Relaxed surfaces of Rh3Bi2Te (Cmcm)

Miller indices refer to the conventional cell with roughly a = 4.1 Å, b = 21.3 Å, c = 5.7 Å. A slab's termination, or an adsorbate's site, needn't be the most stable one. Unless it was free, the lattice is the bulk crystal's, which may come from another functional.

A (010) slab (4 Bi, 6 Rh and 2 Te atoms), relaxed in RPBE with the first 4 atoms held:
12
Lattice="4.1536 0 0 0 5.7593 0 0 0 24.0759" pbc="T T F"
Bi 2.077 1.44 10.829
Rh 0 2.909 11.946
Rh 0 5.73 11.946
Bi 2.077 4.319 13.298
Te 0 1.44 7.385
Rh 2.077 0.008 8.523
Rh 2.077 2.871 8.523
Te 0 4.319 9.561
Bi 0 1.44 14.448
Rh 2.077 2.888 15.58
Rh 2.077 5.751 15.58
Bi 0 4.319 16.837

A (010) slab with H added as an adsorbate (8 Bi, 1 H, 12 Rh and 4 Te atoms), relaxed in RPBE with the first 16 atoms held:
25
Lattice="4.1536 5.7593 0 -4.1536 5.7593 0 0 0 24.0759" pbc="T T F"
Te 0 1.44 6.135
Te 0 7.199 6.135
Rh -2.077 5.768 7.273
Rh 2.077 5.768 7.273
Rh -2.077 8.63 7.273
Rh 2.077 8.63 7.273
Te 0 4.319 8.311
Te 0 10.079 8.311
Bi -2.077 7.199 9.579
Bi 2.077 7.199 9.579
Rh 0 2.909 10.696
Rh 0 5.73 10.696
Rh 0 8.668 10.696
Rh 0 11.49 10.696
Bi -2.077 4.319 12.048
Bi 2.077 4.319 12.048
Bi -0.015 1.439 13.186
Bi 0.016 7.199 13.188
Rh -2.075 2.912 14.348
Rh 2.078 5.725 14.348
Rh -2.078 5.774 14.452
Rh -2.078 8.623 14.451
H -2.075 7.199 15.472
Bi 0.001 4.321 15.625
Bi 0.001 10.075 15.625

A (010) slab with H added as an adsorbate (8 Bi, 1 H, 12 Rh and 4 Te atoms), relaxed in RPBE with the first 16 atoms held:
25
Lattice="4.1536 5.7593 0 -4.1536 5.7593 0 0 0 24.0759" pbc="T T F"
Bi 0 4.319 5.989
Bi 0 10.079 5.989
Rh -2.077 2.888 7.245
Rh 2.077 2.888 7.245
Rh -2.077 5.751 7.245
Rh 2.077 5.751 7.245
Bi 0 1.44 8.378
Bi 0 7.199 8.378
Bi -2.077 4.319 9.528
Bi 2.077 4.319 9.528
Rh 0 2.909 10.88
Rh 0 5.73 10.88
Rh 0 8.668 10.88
Rh 0 11.49 10.88
Bi -2.077 7.199 11.997
Bi 2.077 7.199 11.997
Te 0.028 4.319 13.246
Te -0.029 10.079 13.247
Rh 2.076 5.8 14.321
Rh -2.078 8.599 14.321
Rh -2.079 2.908 14.423
Rh -2.079 5.731 14.423
Te -0.001 1.44 15.489
H -2.074 4.319 15.457
Te -0.001 7.199 15.489
